Relaxed point defects in NBAs3 (P312)

Each is one defect in a periodic cell, named by the atoms that it adds and removes. Nearby atoms may have rearranged, and its site needn't be the most stable one. Unless it was free, the lattice is the bulk crystal's, which may come from another functional.

One N vacancy (As48B16N15), relaxed in r2SCAN:
79
Lattice="4.9381 8.5531 0 4.9381 -8.5531 0 0 0 -21.5565" pbc="T T T"
B 3.712 -4.998 -21.554
B 7.411 -2.84 -21.554
B 3.692 -0.715 -21.554
As 0 0 -17.952
As 4.248 -4.88 -17.883
As 7.04 -2.434 -17.883
As 3.526 -1.239 -17.883
As 6.333 1.229 -17.761
As 2.836 2.454 -17.761
As 5.645 4.87 -17.761
As 5.603 -6.545 -16.575
As 4.938 -2.851 -16.562
As 1.407 -1.58 -16.575
As 7.805 -0.429 -16.575
As 4.204 0.763 -16.485
As 7.114 3.259 -16.485
As 3.497 4.531 -16.485
As 4.938 2.851 -14.129
As 6.116 0.836 -13.317
As 2.604 2.839 -13.317
As 6.095 4.878 -13.317
As 3.031 -4.463 -11.923
As 7.287 -3.696 -11.923
As 4.495 -0.394 -11.923
As 2.358 0.832 -11.916
As 7.976 1.626 -11.916
As 4.48 6.095 -11.916
As 6.845 -4.463 -9.633
As 2.589 -3.696 -9.633
As 5.381 -0.394 -9.633
As 7.518 0.832 -9.64
As 1.9 1.626 -9.64
As 5.396 6.095 -9.64
As 3.761 0.836 -8.239
As 7.272 2.839 -8.239
As 3.782 4.878 -8.239
As 4.938 2.851 -7.427
As 5.673 0.763 -5.072
As 2.762 3.259 -5.072
As 6.379 4.531 -5.072
As 4.273 -6.545 -4.982
As 4.938 -2.851 -4.995
As 8.469 -1.58 -4.982
As 2.072 -0.429 -4.982
As 3.543 1.229 -3.795
As 7.04 2.454 -3.795
As 4.231 4.87 -3.795
As 5.628 -4.88 -3.673
As 2.836 -2.434 -3.673
As 6.35 -1.239 -3.673
As 0 0 -3.604
B 4.938 -7.174 0
B 6.165 -4.998 -0.003
N 2.471 -4.275 0
N 4.938 -4.283 0
N 7.405 -4.275 0
B 4.938 -2.851 0
B 2.466 -2.84 -0.003
N 3.698 -2.135 0
N 6.178 -2.135 0
B 1.194 -0.689 0
B 6.184 -0.715 -0.003
B 8.682 -0.689 0
N 2.424 0.004 -0.002
N 4.938 -0.003 0
N 7.452 0.004 0.002
B 2.474 1.428 0
B 4.938 1.423 0
B 7.402 1.428 0
N 1.216 2.097 0.002
N 3.7 2.136 0
N 6.176 2.136 0
N 8.661 2.097 -0.002
B 3.702 3.565 0
B 6.175 3.565 0
N 4.938 4.28 0
B 4.938 5.696 0
N 3.73 6.452 -0.002
N 6.147 6.452 0.002
